Relaxed structures: Pnnm PtO2(110) on P63cm YInO3(10-10)

4 cells of PtO2(110) on 1 of YInO3(10-10), with [1-10] along [1-210]; the film is strained by −1.7% and −2.8% in the plane and +1.8% along its normal. The learned potential PET-MAD placed the film on the substrate, for up to three pairs of terminations. DFT then relaxed up to 6 Å on each side of the interface, with the rest of the substrate held and the rest of the film rigid, and the same atoms of each slab alone.

The interface (In24O184Pt56Y24), relaxed in r2SCAN+rVV10:
288
Lattice="6.2753 0 0 0 12.2627 0 0 0 57.6" pbc="T T F"
O 1.762 4.937 7.039
O 4.513 11.066 7.038
O 6.052 2.427 7.059
O 0.228 8.56 7.055
O 2.142 0.913 7.2
In 1.819 2.919 7.206
O 4.137 7.045 7.199
In 4.459 9.051 7.205
Y 6.236 0.172 7.308
Y 0.041 6.306 7.309
O 5.317 5.012 8.758
Y 3.147 5.759 8.833
O 0.959 11.144 8.757
Y 3.128 11.89 8.835
In 5.152 2.899 8.864
O 3.095 3.286 8.906
In 1.123 9.031 8.863
O 3.182 9.418 8.906
O 5.113 0.788 9.104
O 1.164 6.92 9.105
O 2.005 0.805 10.552
O 4.271 6.937 10.551
In 2.071 2.882 10.723
O 6.238 3.218 10.684
In 4.205 9.013 10.722
O 0.038 9.351 10.684
Y 6.274 5.733 10.753
Y 0.001 11.864 10.753
O 2.175 4.975 10.871
O 4.102 11.105 10.872
Y 3.138 0.061 12.525
O 5.413 0.8 12.525
O 3.138 2.484 12.525
In 5.23 2.879 12.525
O 5.056 4.981 12.525
Y 3.138 6.193 12.525
O 0.862 6.931 12.525
O 3.138 8.615 12.525
In 1.046 9.011 12.525
O 1.22 11.112 12.525
O 2.179 4.981 14.186
O 4.097 11.112 14.186
In 2.092 2.879 14.337
O 0 3.226 14.337
Y 0 5.758 14.337
In 4.184 9.011 14.337
O 0 9.357 14.337
Y 0 11.889 14.337
O 2 0.8 14.496
O 4.275 6.931 14.496
O 5.138 0.8 15.99
O 1.138 6.931 15.99
In 5.229 2.879 16.148
O 3.138 3.226 16.149
Y 3.138 5.758 16.149
In 1.046 9.011 16.148
O 3.138 9.357 16.149
Y 3.138 11.889 16.149
O 5.316 4.981 16.299
O 0.959 11.112 16.299
Y 0 0.061 17.96
O 2.275 0.8 17.96
O 0 2.484 17.96
In 2.092 2.879 17.96
O 1.918 4.981 17.96
Y 0 6.193 17.96
O 4 6.931 17.96
O 0 8.615 17.96
In 4.183 9.011 17.96
O 4.357 11.112 17.96
O 5.316 4.981 19.621
O 0.959 11.112 19.621
In 5.229 2.879 19.772
O 3.138 3.226 19.772
Y 3.138 5.758 19.772
In 1.046 9.011 19.772
O 3.138 9.357 19.772
Y 3.138 11.889 19.772
O 5.138 0.8 19.93
O 1.138 6.931 19.93
O 2 0.8 21.424
O 4.275 6.931 21.424
In 2.092 2.879 21.583
O 0 3.226 21.583
Y 0 5.758 21.583
In 4.184 9.011 21.583
O 0 9.357 21.583
Y 0 11.889 21.583
O 2.179 4.981 21.734
O 4.097 11.112 21.734
Y 3.177 0.099 23.344
O 5.488 0.83 23.358
O 3.151 2.487 23.385
O 5.024 5 23.388
Y 3.111 6.207 23.378
O 0.787 6.958 23.409
O 3.142 8.582 23.393
In 1.047 9.028 23.431
O 1.283 11.115 23.354
In 5.252 2.904 23.461
O 4.223 11.187 24.919
O 2.053 5.111 25.006
Y 0.057 11.894 25.115
In 2.181 2.949 25.236
O 0.1 3.299 25.211
Y 6.217 5.759 25.176
In 4.137 9.029 25.23
O 6.217 9.415 25.212
O 2.03 0.818 25.448
O 4.224 6.903 25.496
O 3.731 3.705 26.356
O 2.686 9.814 26.424
O 5.234 0.836 26.54
O 1.005 6.969 26.81
Y 3.361 11.958 26.815
Y 2.903 5.787 26.937
In 0.961 8.959 27.039
In 5.398 2.778 27.099
O 0.347 4.359 27.801
O 0.309 10.742 27.831
O 3.901 1.595 28.639
O 3.935 7.643 28.595
O 3.902 4.666 28.682
O 3.932 10.792 28.653
O 1.8 0.051 29.404
O 1.802 6.141 29.418
O 1.782 9.196 29.397
O 1.774 3.053 29.459
Pt 0.56 4.588 29.767
Pt 0.584 7.66 29.848
Pt 3.724 9.219 29.848
Pt 0.572 10.756 29.777
Pt 3.736 0.038 29.917
Pt 0.588 1.547 29.872
Pt 3.677 3.105 29.916
Pt 3.732 6.171 29.934
O 5.669 0.007 30.237
O 5.634 3.092 30.197
O 5.667 6.127 30.205
O 5.66 9.225 30.193
O 3.391 7.728 31.135
O 3.388 10.749 31.122
O 3.374 1.575 31.154
O 3.372 4.638 31.166
O 0.864 4.651 31.843
O 0.877 10.779 31.848
O 0.875 1.578 31.898
O 0.888 7.712 31.874
O 4.905 0.054 32.74
O 4.904 3.117 32.744
O 4.904 6.184 32.736
O 4.911 9.249 32.734
Pt 0.567 0.043 33.105
Pt 3.703 1.586 33.117
Pt 0.565 3.121 33.104
Pt 3.701 4.65 33.113
Pt 0.566 6.177 33.098
Pt 3.707 7.722 33.107
Pt 0.57 9.252 33.098
Pt 3.706 10.779 33.097
O 2.503 0.045 33.467
O 2.501 3.12 33.475
O 2.503 6.185 33.467
O 2.505 9.252 33.469
O 0.249 1.582 34.346
O 0.249 4.648 34.346
O 0.249 7.714 34.346
O 0.249 10.779 34.346
O 4.029 1.59 35.092
O 4.029 4.655 35.092
O 4.029 7.721 35.092
O 4.029 10.787 35.092
O 1.769 0.05 35.972
O 1.769 3.116 35.972
O 1.769 6.182 35.972
O 1.769 9.248 35.972
Pt 3.7 0.053 36.343
Pt 0.562 1.588 36.343
Pt 3.7 3.119 36.343
Pt 0.562 4.654 36.343
Pt 3.7 6.184 36.343
Pt 0.562 7.719 36.343
Pt 3.7 9.25 36.343
Pt 0.562 10.785 36.343
O 5.63 0.058 36.718
O 5.63 3.124 36.718
O 5.63 6.19 36.718
O 5.63 9.255 36.718
O 3.371 1.582 37.594
O 3.371 4.648 37.594
O 3.371 7.714 37.594
O 3.371 10.779 37.594
O 0.875 1.59 38.339
O 0.875 4.655 38.339
O 0.875 7.721 38.339
O 0.875 10.787 38.339
O 4.891 0.05 39.22
O 4.891 3.116 39.22
O 4.891 6.182 39.22
O 4.891 9.248 39.22
Pt 0.546 0.053 39.591
Pt 3.683 1.588 39.591
Pt 0.546 3.119 39.591
Pt 3.683 4.654 39.591
Pt 0.546 6.184 39.591
Pt 3.683 7.719 39.591
Pt 0.546 9.25 39.591
Pt 3.683 10.785 39.591
O 2.477 0.058 39.966
O 2.477 3.124 39.966
O 2.477 6.19 39.966
O 2.477 9.255 39.966
O 0.217 1.582 40.841
O 0.217 4.648 40.841
O 0.217 7.714 40.841
O 0.217 10.779 40.841
O 3.996 1.59 41.587
O 3.996 4.655 41.587
O 3.996 7.721 41.587
O 3.996 10.787 41.587
O 1.737 0.05 42.468
O 1.737 3.116 42.468
O 1.737 6.182 42.468
O 1.737 9.248 42.468
Pt 3.668 0.053 42.838
Pt 0.529 1.588 42.839
Pt 3.668 3.119 42.838
Pt 0.529 4.654 42.839
Pt 3.668 6.184 42.838
Pt 0.529 7.719 42.839
Pt 3.668 9.25 42.838
Pt 0.529 10.785 42.839
O 5.598 0.058 43.214
O 5.598 3.124 43.214
O 5.598 6.19 43.214
O 5.598 9.255 43.214
O 3.338 1.582 44.089
O 3.338 4.648 44.089
O 3.338 7.714 44.089
O 3.338 10.779 44.089
O 0.842 1.59 44.835
O 0.842 4.655 44.835
O 0.842 7.721 44.835
O 0.842 10.787 44.835
O 4.863 0.056 45.719
O 4.863 3.122 45.719
O 4.863 6.187 45.719
O 4.863 9.253 45.719
Pt 0.52 0.056 46.086
Pt 3.658 1.589 46.091
Pt 0.52 3.122 46.086
Pt 3.658 4.654 46.091
Pt 0.52 6.187 46.086
Pt 3.658 7.72 46.091
Pt 0.52 9.253 46.086
Pt 3.658 10.786 46.091
O 2.451 0.055 46.453
O 2.451 3.121 46.453
O 2.451 6.187 46.453
O 2.451 9.252 46.453
O 0.183 1.589 47.319
O 0.183 4.655 47.319
O 0.183 7.72 47.319
O 0.183 10.786 47.319
O 3.99 1.593 48.06
O 3.99 4.659 48.06
O 3.99 7.725 48.06
O 3.99 10.79 48.06
O 1.728 0.062 49.005
O 1.728 3.128 49.005
O 1.728 6.193 49.005
O 1.728 9.259 49.005
Pt 3.656 0.061 49.336
Pt 0.522 1.595 49.347
Pt 3.656 3.126 49.336
Pt 0.522 4.661 49.347
Pt 3.656 6.192 49.336
Pt 0.522 7.727 49.347
Pt 3.656 9.258 49.336
Pt 0.522 10.792 49.347
O 5.6 0.061 49.792
O 5.6 3.126 49.792
O 5.6 6.192 49.792
O 5.6 9.258 49.792
O 3.365 1.592 50.543
O 3.365 4.658 50.543
O 3.365 7.723 50.543
O 3.365 10.789 50.543
